Relaxed structures: Fm-3m ZrC(100) on Fm-3m CaO(100)

1 cell of ZrC(100) on 1 of CaO(100), with [01-1] along [011]; the film is strained by +1.9% and +1.9% in the plane and −0.6% along its normal. The learned potential PET-MAD placed the film on the substrate, for up to three pairs of terminations. DFT then relaxed up to 6 Å on each side of the interface, with the rest of the substrate held and the rest of the film rigid, and the same atoms of each slab alone.

The interface (5 C, 8 Ca, 8 O and 5 Zr atoms), relaxed in r2SCAN+rVV10:
26
Lattice="3.3892 0 0 0 3.3892 0 0 0 43.2" pbc="T T F"
Ca 1.695 1.692 7.379
O 3.389 3.386 7.41
Ca 0.001 3.388 9.745
O 1.694 1.694 9.755
O 0 0 12.137
Ca 1.695 1.695 12.137
Ca 0 0 14.533
O 1.695 1.695 14.533
O 0 0 16.93
Ca 1.695 1.695 16.93
Ca 0 0 19.326
O 1.695 1.695 19.326
O 0.001 0.001 21.695
Ca 1.695 1.695 21.716
Ca 0.001 0.001 24.085
O 1.696 1.696 24.136
C 0.002 0 26.542
Zr 1.696 1.696 26.536
C 1.697 1.695 28.846
Zr 0.002 0.001 28.854
C 0.002 0.001 31.194
Zr 1.697 1.696 31.194
Zr 0.001 0.002 33.499
C 1.693 1.693 33.535
Zr 1.693 1.695 35.77
C 0.001 3.386 35.839

The strained slab of Fm-3m ZrC(100) alone (5 C and 5 Zr atoms), relaxed in r2SCAN+rVV10:
10
Lattice="3.3892 0 0 0 3.3892 0 0 0 22.4" pbc="T T F"
Zr 1.699 1.694 6.616
C 0.005 3.386 6.564
C 1.699 1.694 8.849
Zr 0.005 0 8.874
C 0.005 0 11.201
Zr 1.699 1.694 11.201
Zr 0.004 0.001 13.507
C 1.696 1.692 13.542
Zr 1.696 1.694 15.777
C 0.004 3.385 15.847
